Relaxed structures: Ima2 Ca2Ga2O5(010) on R-3 MgPdF6(01-12)

1 cell of Ca2Ga2O5(010) on 3 of MgPdF6(01-12), with [001] along [01-1-1]; the film is strained by +0.0% and −0.7% in the plane and +0.3% along its normal. The learned potential PET-MAD placed the film on the substrate, for up to three pairs of terminations. DFT then relaxed up to 6 Å on each side of the interface, with the rest of the substrate held and the rest of the film rigid, and the same atoms of each slab alone.

The interface (28 Ca, 108 F, 28 Ga, 18 Mg, 70 O and 18 Pd atoms), relaxed in r2SCAN+rVV10:
270
Lattice="0 5.3086 0 -14.577 0 0 0 0 56" pbc="T T F"
F -10.405 2.333 7.498
F -5.546 2.333 7.498
F -0.687 2.333 7.498
F -13.699 0.51 8.68
F -8.84 0.51 8.68
F -3.981 0.51 8.68
F -13.025 3.158 8.683
F -8.166 3.158 8.683
F -3.307 3.158 8.683
Pd -14.569 2.142 9.214
Pd -9.71 2.142 9.214
Pd -4.851 2.142 9.214
Mg -12.227 4.762 9.431
Mg -7.368 4.762 9.431
Mg -2.509 4.762 9.431
F -11.254 1.123 9.722
F -6.395 1.123 9.722
F -1.536 1.123 9.722
F -10.553 3.791 9.731
F -5.694 3.791 9.731
F -0.835 3.791 9.731
F -13.856 1.931 11.032
F -8.997 1.931 11.032
F -4.138 1.931 11.032
F -12.947 4.591 11.2
F -8.088 4.591 11.2
F -3.229 4.591 11.2
F -10.618 0.047 12.336
F -5.759 0.047 12.336
F -0.9 0.047 12.336
F -11.336 2.742 12.359
F -6.477 2.742 12.359
F -1.618 2.742 12.359
Mg -14.573 1.725 12.877
Mg -9.714 1.725 12.877
Mg -4.855 1.725 12.877
Pd -12.156 4.377 12.931
Pd -7.297 4.377 12.931
Pd -2.438 4.377 12.931
F -12.968 0.714 13.456
F -8.109 0.714 13.456
F -3.25 0.714 13.456
F -13.703 3.404 13.47
F -8.845 3.404 13.47
F -3.985 3.404 13.47
F -10.454 1.514 14.74
F -5.595 1.514 14.74
F -0.736 1.514 14.74
F -11.412 4.155 14.676
F -6.553 4.155 14.676
F -1.694 4.155 14.676
F -13.021 2.265 15.947
F -8.162 2.265 15.947
F -3.303 2.265 15.947
F -13.757 4.954 15.961
F -8.898 4.954 15.961
F -4.039 4.954 15.961
Pd -9.718 1.292 16.495
Pd -4.859 1.292 16.495
Pd 0 1.292 16.495
Mg -12.147 3.946 16.495
Mg -7.288 3.946 16.495
Mg -2.429 3.946 16.495
F -11.274 0.319 17.043
F -6.415 0.319 17.043
F -1.556 0.319 17.043
F -10.538 2.938 17.028
F -5.679 2.938 17.028
F -0.82 2.938 17.028
F -13.841 1.07 18.249
F -8.982 1.07 18.249
F -4.123 1.07 18.249
F -12.883 3.737 18.313
F -8.024 3.737 18.313
F -3.165 3.737 18.313
F -11.327 1.869 19.533
F -6.468 1.869 19.533
F -1.609 1.869 19.533
F -10.591 4.488 19.519
F -5.732 4.488 19.519
F -0.873 4.488 19.519
Mg -9.718 0.861 20.067
Mg -4.859 0.861 20.067
Mg 0 0.861 20.067
Pd -12.147 3.515 20.067
Pd -7.288 3.515 20.067
Pd -2.429 3.515 20.067
F -13.703 2.543 20.615
F -8.845 2.543 20.615
F -3.985 2.543 20.615
F -12.968 5.162 20.601
F -8.109 5.162 20.601
F -3.25 5.162 20.601
F -11.412 3.293 21.821
F -6.553 3.293 21.821
F -1.694 3.293 21.821
F -10.454 0.653 21.885
F -5.595 0.653 21.885
F -0.736 0.653 21.885
F -13.021 1.403 23.091
F -8.162 1.403 23.091
F -3.303 1.403 23.091
F -13.757 4.093 23.106
F -8.898 4.093 23.106
F -4.039 4.093 23.106
Pd -9.705 0.434 23.607
Pd -4.852 0.43 23.634
Mg -12.153 3.085 23.628
Pd -0.002 0.428 23.656
Mg -7.297 3.08 23.717
Mg -2.439 3.082 23.683
F -11.274 4.789 24.146
F -10.52 2.075 24.155
F -5.661 2.065 24.192
F -0.829 2.066 24.192
F -6.384 4.768 24.232
F -1.565 4.775 24.192
F -8.866 0.227 25.308
F -13.893 0.197 25.438
F -4.127 0.208 25.396
F -12.974 2.788 25.401
F -3.221 2.863 25.544
F -7.87 2.91 25.567
F -10.637 3.651 26.375
F -11.378 0.98 26.638
F -1.575 1.048 26.714
F -0.889 3.711 26.658
Mg -9.768 5.294 26.944
F -6.398 1.107 27.053
Pd -12.121 2.699 27.11
Mg -4.802 0.021 27.192
Pd -2.382 2.68 27.281
F -5.848 3.72 27.342
Mg -0.045 0.067 27.429
Pd -7.45 2.637 27.53
F -9.003 1.548 27.727
F -12.918 4.338 27.745
F -3.201 4.357 27.791
F -13.626 1.787 27.873
F -3.858 1.546 28.044
F -8.699 4.083 27.979
F -11.264 2.803 28.828
F -1.458 2.488 28.939
O -7.188 2.531 29.431
O -0.263 5.11 29.376
F -7.081 5.099 29.454
Ca -12.983 3.838 30.185
O -9.415 0.817 30.345
O -3.812 3.346 30.259
O -12.576 0.807 30.402
Ca -8.957 3.839 30.385
Ga -3.792 1.597 30.509
Ga -14.48 1.004 30.717
Ga -7.489 1.127 30.701
Ca -1.781 3.974 30.747
Ca -5.789 3.898 30.857
O -5.374 0.937 31.061
O -2.277 0.879 31.103
Ga -10.991 1.336 31.067
O -11 3.215 31.342
O -14.473 2.634 31.601
O -7.661 2.501 31.994
O -7.605 5.135 32.143
O -14.522 5.249 32.268
O -11.019 0.573 32.815
Ga -11.045 4.01 33.032
O -5.363 3.565 33.106
O -2.126 3.567 33.068
Ca -5.844 1.153 33.302
Ca -1.71 1.151 33.279
Ga -7.42 3.761 33.449
Ga -0.111 3.77 33.407
Ca -13.072 1.178 33.61
Ca -8.974 1.168 33.604
O -12.653 3.568 33.792
Ga -3.741 3.975 33.812
O -9.476 3.578 33.858
O -3.763 0.536 34.129
O -7.21 2.415 34.85
O -0.289 2.373 34.762
O -7.184 5.064 34.844
O -0.319 5.016 34.894
O -3.757 3.198 35.531
O -12.63 0.935 35.822
O -9.449 0.916 35.827
Ga -3.751 1.327 35.83
Ca -13.123 3.8 36.07
Ca -8.962 3.783 36.068
Ga -7.398 1.079 36.222
Ga -0.108 1.079 36.221
Ca -5.834 3.8 36.373
Ca -1.673 3.785 36.374
O -5.34 0.933 36.62
O -2.162 0.914 36.614
Ga -11.039 1.325 36.614
O -11.045 3.197 36.912
O -14.479 2.412 37.597
O -7.614 2.418 37.593
O -14.477 5.066 37.639
O -7.614 5.072 37.643
O -11.046 0.544 38.326
O -5.341 3.589 38.616
O -2.161 3.571 38.622
Ga -11.039 3.981 38.624
Ca -5.834 1.145 38.864
Ca -1.673 1.128 38.863
Ga -7.396 3.734 39.015
Ga -0.11 3.733 39.017
Ca -13.123 1.146 39.167
Ca -8.962 1.131 39.168
O -12.629 3.588 39.414
O -9.45 3.568 39.409
Ga -3.751 3.98 39.408
O -3.757 0.543 39.707
O -7.188 2.411 40.433
O -0.326 2.417 40.437
O -7.191 5.066 40.391
O -0.326 5.072 40.387
O -3.757 3.198 41.12
O -12.63 0.935 41.411
O -9.449 0.916 41.416
Ga -3.751 1.327 41.418
Ca -13.123 3.8 41.659
Ca -8.962 3.783 41.657
Ga -7.398 1.079 41.811
Ga -0.108 1.079 41.81
Ca -5.834 3.8 41.962
Ca -1.673 3.785 41.963
O -5.34 0.933 42.209
O -2.162 0.914 42.203
Ga -11.039 1.325 42.203
O -11.045 3.197 42.501
O -14.479 2.412 43.186
O -7.614 2.418 43.181
O -14.477 5.066 43.227
O -7.614 5.072 43.231
O -11.064 0.534 43.913
O -5.367 3.486 44.239
O -2.227 3.688 44.162
Ga -11.037 3.973 44.227
Ca -1.721 1.07 44.416
Ca -5.812 1.152 44.403
Ga -7.433 3.731 44.593
Ga -0.128 3.751 44.603
Ca -13.177 1.132 44.798
Ca -8.992 1.121 44.844
O -9.414 3.56 44.983
Ga -3.793 3.986 45.023
O -12.605 3.539 45.053
O -3.8 0.55 45.351
O -0.474 2.373 45.801
O -7.037 5.084 45.815
O -0.308 5.073 46.033
O -7.35 2.407 46.382
O -3.722 3.23 46.744
O -9.84 0.675 46.885
Ga -3.675 1.35 47.055
O -12.863 0.889 47.215
Ca -13.027 3.898 47.34
Ca -9.126 3.888 47.329
Ga -7.068 0.842 47.367
Ga -0.258 1.377 47.361
Ca -1.676 3.919 47.495
Ga -11.209 1.493 47.626
Ca -5.823 3.6 47.688
O -2.096 0.855 47.814
O -5.276 1.206 47.906
O -11.068 3.168 48.134
O -0.049 2.829 48.455
O -7.483 4.84 48.519

The strained slab of Ima2 Ca2Ga2O5(010) alone (28 Ca, 28 Ga and 70 O atoms), relaxed in r2SCAN+rVV10:
126
Lattice="0 5.3086 0 -14.577 0 0 0 0 32" pbc="T T F"
O -0.194 4.854 6.51
O -7.335 2.822 6.58
O -3.792 3.191 6.89
O -12.572 1.176 7.129
O -9.383 0.877 7.213
Ca -13.107 3.614 7.279
Ga -3.911 1.516 7.4
Ca -8.975 3.921 7.486
Ga -14.378 0.862 7.659
Ga -7.538 1.374 7.677
Ca -5.744 3.907 7.688
Ca -1.844 3.899 7.687
O -5.555 0.901 7.823
Ga -10.97 1.356 7.957
O -2.505 0.723 8.1
O -11.016 3.243 8.26
O -0.059 2.462 8.584
O -7.595 5.065 8.945
O -7.744 2.364 9.243
O -14.384 5.154 9.245
O -11.081 0.566 9.664
O -5.321 3.545 9.97
O -2.135 3.585 10.027
Ga -11.08 4.002 9.979
Ca -1.708 1.137 10.172
Ca -5.886 1.158 10.236
Ga -7.415 3.766 10.414
Ga -0.152 3.756 10.425
Ca -9.019 1.081 10.602
Ca -13.089 1.172 10.615
O -12.655 3.515 10.761
O -9.512 3.703 10.839
Ga -3.753 3.987 10.791
O -3.779 0.548 11.097
O -0.318 2.364 11.733
O -7.179 5.114 11.742
O -7.196 2.471 11.89
O -0.321 5.022 11.87
O -3.766 3.208 12.511
O -12.638 0.945 12.801
O -9.458 0.926 12.806
Ga -3.759 1.337 12.809
Ca -13.131 3.81 13.049
Ca -8.97 3.793 13.047
Ga -7.407 1.089 13.202
Ga -0.116 1.089 13.2
Ca -5.843 3.81 13.352
Ca -1.682 3.796 13.353
O -5.349 0.943 13.599
O -2.17 0.924 13.594
Ga -11.048 1.336 13.593
O -11.054 3.207 13.892
O -14.488 2.422 14.576
O -7.623 2.428 14.572
O -14.485 5.076 14.618
O -7.623 5.082 14.622
O -11.054 0.554 15.305
O -5.349 3.599 15.595
O -2.17 3.581 15.601
Ga -11.048 3.991 15.603
Ca -1.682 1.138 15.842
Ca -5.843 1.155 15.843
Ga -7.405 3.744 15.995
Ga -0.118 3.743 15.996
Ca -8.97 1.141 16.148
Ca -13.131 1.156 16.147
O -12.637 3.598 16.394
O -9.459 3.578 16.388
Ga -3.759 3.99 16.387
O -3.765 0.553 16.686
O -7.197 2.421 17.412
O -0.334 2.427 17.416
O -7.199 5.076 17.37
O -0.334 5.082 17.366
O -3.766 3.208 18.099
O -12.638 0.945 18.39
O -9.458 0.926 18.395
Ga -3.759 1.337 18.397
Ca -13.131 3.81 18.638
Ca -8.97 3.793 18.636
Ga -7.407 1.089 18.79
Ga -0.116 1.089 18.789
Ca -5.843 3.81 18.941
Ca -1.682 3.796 18.942
O -5.349 0.943 19.188
O -2.17 0.924 19.182
Ga -11.048 1.336 19.182
O -11.054 3.207 19.48
O -14.488 2.422 20.165
O -7.623 2.428 20.16
O -14.485 5.076 20.207
O -7.623 5.082 20.211
O -11.072 0.544 20.892
O -2.236 3.698 21.141
O -5.376 3.496 21.218
Ga -11.046 3.983 21.206
Ca -1.73 1.08 21.395
Ca -5.82 1.162 21.383
Ga -7.441 3.741 21.572
Ga -0.137 3.761 21.582
Ca -13.185 1.142 21.777
Ca -9 1.131 21.823
O -12.613 3.549 22.032
O -9.423 3.57 21.962
Ga -3.801 3.996 22.002
O -3.808 0.56 22.331
O -0.482 2.383 22.78
O -7.046 5.094 22.794
O -0.317 5.083 23.012
O -7.358 2.417 23.361
O -3.73 3.24 23.723
O -9.849 0.685 23.864
Ga -3.684 1.36 24.035
O -12.871 0.899 24.194
Ga -7.076 0.852 24.346
Ga -0.267 1.387 24.34
Ca -13.036 3.908 24.319
Ca -9.134 3.898 24.308
Ca -1.684 3.929 24.474
Ga -11.218 1.503 24.605
Ca -5.831 3.61 24.667
O -2.104 0.865 24.793
O -5.285 1.216 24.886
O -11.077 3.178 25.113
O -0.058 2.839 25.434
O -7.491 4.85 25.498

The interface (28 Ca, 108 F, 28 Ga, 18 Mg, 70 O and 18 Pd atoms), relaxed in r2SCAN+rVV10:
270
Lattice="0 5.3086 0 -14.577 0 0 0 0 56" pbc="T T F"
F -10.405 2.333 7.601
F -5.546 2.333 7.601
F -0.687 2.333 7.601
F -13.699 0.51 8.784
F -8.84 0.51 8.784
F -3.981 0.51 8.784
F -13.025 3.158 8.787
F -8.166 3.158 8.787
F -3.307 3.158 8.787
Pd -14.569 2.142 9.317
Pd -9.71 2.142 9.317
Pd -4.851 2.142 9.317
Mg -12.227 4.762 9.535
Mg -7.368 4.762 9.535
Mg -2.509 4.762 9.535
F -11.254 1.123 9.826
F -6.395 1.123 9.826
F -1.536 1.123 9.826
F -10.553 3.791 9.834
F -5.694 3.791 9.834
F -0.835 3.791 9.834
F -13.856 1.931 11.136
F -8.997 1.931 11.136
F -4.138 1.931 11.136
F -12.947 4.591 11.304
F -8.088 4.591 11.304
F -3.229 4.591 11.304
F -10.618 0.047 12.439
F -5.759 0.047 12.439
F -0.9 0.047 12.439
F -11.336 2.742 12.463
F -6.477 2.742 12.463
F -1.618 2.742 12.463
Mg -14.573 1.725 12.981
Mg -9.714 1.725 12.981
Mg -4.855 1.725 12.981
Pd -12.156 4.377 13.035
Pd -7.297 4.377 13.035
Pd -2.438 4.377 13.035
F -12.968 0.714 13.559
F -8.109 0.714 13.559
F -3.25 0.714 13.559
F -13.703 3.404 13.574
F -8.845 3.404 13.574
F -3.985 3.404 13.574
F -10.454 1.514 14.844
F -5.595 1.514 14.844
F -0.736 1.514 14.844
F -11.412 4.155 14.78
F -6.553 4.155 14.78
F -1.694 4.155 14.78
F -13.021 2.265 16.05
F -8.162 2.265 16.05
F -3.303 2.265 16.05
F -13.757 4.954 16.064
F -8.898 4.954 16.064
F -4.039 4.954 16.064
Pd -9.718 1.292 16.598
Pd -4.859 1.292 16.598
Pd 0 1.292 16.598
Mg -12.147 3.946 16.598
Mg -7.288 3.946 16.598
Mg -2.429 3.946 16.598
F -11.274 0.319 17.146
F -6.415 0.319 17.146
F -1.556 0.319 17.146
F -10.538 2.938 17.132
F -5.679 2.938 17.132
F -0.82 2.938 17.132
F -13.841 1.07 18.352
F -8.982 1.07 18.352
F -4.123 1.07 18.352
F -12.883 3.737 18.416
F -8.024 3.737 18.416
F -3.165 3.737 18.416
F -11.327 1.869 19.637
F -6.468 1.869 19.637
F -1.609 1.869 19.637
F -10.591 4.488 19.622
F -5.732 4.488 19.622
F -0.873 4.488 19.622
Mg -9.718 0.861 20.171
Mg -4.859 0.861 20.171
Mg 0 0.861 20.171
Pd -12.147 3.515 20.171
Pd -7.288 3.515 20.171
Pd -2.429 3.515 20.171
F -13.703 2.543 20.718
F -8.845 2.543 20.718
F -3.985 2.543 20.718
F -12.968 5.162 20.704
F -8.109 5.162 20.704
F -3.25 5.162 20.704
F -11.412 3.293 21.925
F -6.553 3.293 21.925
F -1.694 3.293 21.925
F -10.454 0.653 21.989
F -5.595 0.653 21.989
F -0.736 0.653 21.989
F -13.021 1.403 23.195
F -8.162 1.403 23.195
F -3.303 1.403 23.195
F -13.757 4.093 23.209
F -8.898 4.093 23.209
F -4.039 4.093 23.209
Pd -9.715 0.428 23.742
Mg -12.143 3.087 23.706
Mg -7.279 3.085 23.722
Mg -2.427 3.087 23.74
Pd -4.86 0.429 23.753
Pd 0 0.432 23.761
F -10.54 2.07 24.261
F -5.67 2.084 24.266
F -0.816 2.071 24.301
F -11.28 4.774 24.269
F -6.427 4.776 24.272
F -1.55 4.773 24.313
F -13.889 0.228 25.549
F -8.992 0.203 25.5
F -4.208 0.204 25.541
F -12.905 2.869 25.505
F -8.103 2.864 25.506
F -3.155 2.895 25.537
F -10.446 3.538 26.533
F -6.594 1.018 26.562
F -11.304 0.924 26.688
F -5.834 3.665 26.699
F -1.545 1.195 27.026
F -0.957 3.855 27.007
Pd -7.344 2.631 27.231
Pd -12.006 2.653 27.162
Mg -5.168 0.11 27.443
Pd -2.538 2.813 27.355
Mg -9.77 5.196 27.355
Mg -14.439 0.106 27.544
F -4.13 1.8 27.747
F -12.698 4.319 27.769
F -8.857 1.606 27.861
F -13.579 1.859 27.913
F -8.159 4.214 27.887
F -3.571 4.381 27.995
F -11.167 2.5 28.913
F -6.606 2.547 29.047
F -1.984 2.779 29.161
O -6.126 5.211 29.278
O -10.082 4.88 29.353
O -14.111 5.166 29.519
Ga -10.246 1.173 30.135
Ca -4.62 3.749 30.124
O -4.227 1.557 30.36
Ca -8.014 3.986 30.478
Ca -12.061 4.089 30.541
Ga -6.024 1.164 30.613
Ga -13.861 1.162 30.811
O -8.857 1.891 30.936
Ca -0.811 3.884 30.866
O -11.863 1.073 30.955
O -1.144 1.573 31.066
Ga -2.826 1.018 31.294
O -2.931 4.467 31.438
O -6.287 2.723 31.72
O -13.608 2.778 31.788
O -6.366 0.072 32.069
O -13.97 0.028 32.285
O -8.529 4.158 32.891
Ca -8.111 1.31 33.029
O -2.983 1.755 33.009
O -11.615 4.136 32.951
Ga -2.937 3.631 33.133
Ca -12.135 1.212 33.236
Ga -6.535 3.953 33.324
Ga -13.569 3.93 33.417
Ca -5.032 1.202 33.627
Ca -0.793 1.286 33.578
Ga -10.056 3.712 33.77
O -1.256 3.949 33.751
O -4.532 4.109 33.824
O -10.096 1.845 34.094
O -13.519 2.533 34.686
O -6.74 2.562 34.652
O -13.526 5.181 34.911
O -6.734 5.219 34.859
O -10.13 4.466 35.493
Ga -10.124 1.029 35.791
O -4.426 1.421 35.783
O -1.246 1.439 35.789
Ca -4.919 3.865 36.031
Ca -0.758 3.882 36.03
Ga -13.771 1.277 36.184
Ga -6.481 1.276 36.182
Ca -12.207 3.864 36.335
Ca -8.046 3.879 36.335
Ga -2.835 1.03 36.575
O -11.713 1.422 36.581
O -8.535 1.442 36.576
O -2.841 4.467 36.874
O -13.987 2.593 37.604
O -6.273 2.599 37.6
O -13.987 5.247 37.554
O -6.275 5.253 37.558
O -2.842 1.812 38.287
Ga -2.835 3.683 38.585
O -11.714 4.075 38.578
O -8.534 4.094 38.583
Ca -12.207 1.21 38.826
Ca -8.046 1.227 38.824
Ga -13.769 3.931 38.977
Ga -6.483 3.931 38.978
Ca -4.919 1.21 39.129
Ca -0.758 1.225 39.13
Ga -10.124 3.684 39.37
O -4.425 4.077 39.376
O -1.246 4.096 39.37
O -10.13 1.813 39.668
O -6.699 2.592 40.349
O -13.564 2.599 40.353
O -6.699 5.247 40.399
O -13.562 5.253 40.394
O -10.13 4.466 41.081
Ga -10.124 1.029 41.379
O -4.426 1.421 41.372
O -1.246 1.439 41.377
Ca -4.919 3.865 41.62
Ca -0.758 3.882 41.618
Ga -13.771 1.277 41.772
Ga -6.481 1.276 41.771
Ca -12.207 3.864 41.923
Ca -8.046 3.879 41.924
Ga -2.835 1.03 42.164
O -11.713 1.422 42.17
O -8.535 1.442 42.164
O -2.841 4.467 42.462
O -13.987 5.247 43.143
O -6.275 5.253 43.147
O -13.987 2.593 43.193
O -6.273 2.599 43.189
O -2.842 1.818 43.887
Ga -2.84 3.696 44.187
O -11.708 4.005 44.153
O -8.551 4.011 44.155
Ca -12.166 1.264 44.375
Ca -8.091 1.268 44.372
Ga -13.783 3.928 44.561
Ga -6.476 3.931 44.562
Ca -4.942 1.238 44.773
Ca -0.741 1.237 44.773
Ga -10.13 3.704 44.987
O -4.432 4.114 44.98
O -1.246 4.111 44.977
O -10.129 1.838 45.306
O -13.449 0.006 45.77
O -6.811 0.008 45.771
O -13.604 2.626 46.091
O -6.654 2.626 46.087
O -10.131 4.548 46.701
Ga -10.128 1.115 47.046
O -4.429 1.541 47.084
O -1.258 1.544 47.081
Ga -13.574 1.079 47.297
Ga -6.679 1.079 47.297
Ca -4.821 3.839 47.286
Ca -0.859 3.841 47.282
Ca -12.187 3.849 47.494
Ca -8.071 3.85 47.49
Ga -2.842 0.875 47.595
O -11.73 1.582 47.788
O -8.524 1.582 47.785
O -2.84 4.467 48.016
O -13.845 4.986 48.416
O -6.413 4.982 48.415

The strained slab of Ima2 Ca2Ga2O5(010) alone (28 Ca, 28 Ga and 70 O atoms), relaxed in r2SCAN+rVV10:
126
Lattice="0 5.3086 0 -14.577 0 0 0 0 32" pbc="T T F"
O -13.713 4.979 6.579
O -6.582 5.012 6.581
O -10.157 4.474 6.955
O -4.447 1.575 7.197
O -1.234 1.568 7.202
Ga -10.171 0.873 7.397
Ca -4.905 3.861 7.435
Ca -0.802 3.853 7.458
Ga -13.955 1.082 7.692
Ga -6.291 1.095 7.695
Ca -12.128 3.835 7.695
Ca -8.176 3.848 7.689
Ga -2.842 1.118 7.928
O -11.773 1.526 7.889
O -8.601 1.552 7.92
O -2.858 4.547 8.27
O -6.343 2.669 8.82
O -13.958 2.658 8.863
O -14.095 0.04 9.238
O -6.188 0.049 9.241
O -2.851 1.843 9.665
Ga -2.856 3.71 9.98
O -11.728 4.125 9.995
O -8.551 4.125 9.999
Ca -12.242 1.23 10.222
Ca -8.056 1.236 10.205
Ga -13.775 3.935 10.413
Ga -6.513 3.94 10.412
Ca -4.88 1.284 10.608
Ca -0.822 1.284 10.604
Ga -10.141 3.698 10.788
O -4.439 3.998 10.813
O -1.28 4.016 10.818
O -10.146 1.82 11.09
O -6.707 2.546 11.699
O -13.574 2.553 11.715
O -13.569 5.202 11.901
O -6.716 5.197 11.906
O -10.147 4.461 12.511
Ga -10.141 1.024 12.809
O -4.443 1.415 12.802
O -1.263 1.434 12.807
Ca -4.936 3.859 13.05
Ca -0.775 3.876 13.048
Ga -13.788 1.271 13.202
Ga -6.498 1.271 13.201
Ca -12.225 3.859 13.353
Ca -8.063 3.873 13.354
Ga -2.852 1.025 13.594
O -11.73 1.417 13.6
O -8.552 1.436 13.594
O -2.858 4.462 13.892
O -14.004 2.587 14.623
O -6.29 2.593 14.619
O -14.004 5.241 14.573
O -6.292 5.247 14.577
O -2.859 1.806 15.306
Ga -2.852 3.678 15.604
O -11.731 4.07 15.596
O -8.551 4.088 15.601
Ca -12.224 1.205 15.844
Ca -8.063 1.222 15.842
Ga -13.786 3.925 15.995
Ga -6.5 3.926 15.997
Ca -4.936 1.204 16.148
Ca -0.775 1.219 16.148
Ga -10.141 3.679 16.388
O -4.442 4.071 16.394
O -1.263 4.09 16.389
O -10.147 1.807 16.687
O -13.581 2.593 17.371
O -6.716 2.587 17.367
O -13.578 5.248 17.413
O -6.716 5.241 17.417
O -10.147 4.461 18.1
Ga -10.141 1.024 18.398
O -4.443 1.415 18.39
O -1.263 1.434 18.396
Ca -4.936 3.859 18.639
Ca -0.775 3.876 18.637
Ga -13.788 1.271 18.791
Ga -6.498 1.271 18.79
Ca -12.225 3.859 18.942
Ca -8.063 3.873 18.943
Ga -2.852 1.025 19.183
O -11.73 1.417 19.189
O -8.552 1.436 19.183
O -2.858 4.462 19.481
O -14.004 2.587 20.212
O -6.29 2.593 20.207
O -14.004 5.241 20.161
O -6.292 5.247 20.166
O -2.859 1.813 20.906
Ga -2.857 3.691 21.206
O -11.725 4 21.172
O -8.568 4.005 21.173
Ca -12.183 1.258 21.393
Ca -8.108 1.263 21.391
Ga -13.8 3.923 21.579
Ga -6.493 3.925 21.58
Ca -4.959 1.232 21.791
Ca -0.758 1.232 21.792
Ga -10.147 3.699 22.005
O -4.449 4.109 21.999
O -1.263 4.106 21.996
O -10.146 1.833 22.324
O -13.466 0.001 22.789
O -6.828 0.002 22.79
O -13.621 2.62 23.11
O -6.671 2.621 23.105
O -10.148 4.542 23.72
Ga -10.145 1.11 24.065
O -4.446 1.536 24.102
O -1.275 1.538 24.1
Ga -13.591 1.073 24.315
Ga -6.696 1.073 24.316
Ca -4.838 3.834 24.305
Ca -0.876 3.836 24.3
Ca -12.204 3.844 24.513
Ca -8.088 3.844 24.508
Ga -2.859 0.869 24.614
O -11.747 1.577 24.807
O -8.541 1.576 24.803
O -2.857 4.462 25.035
O -13.862 4.98 25.434
O -6.43 4.977 25.434
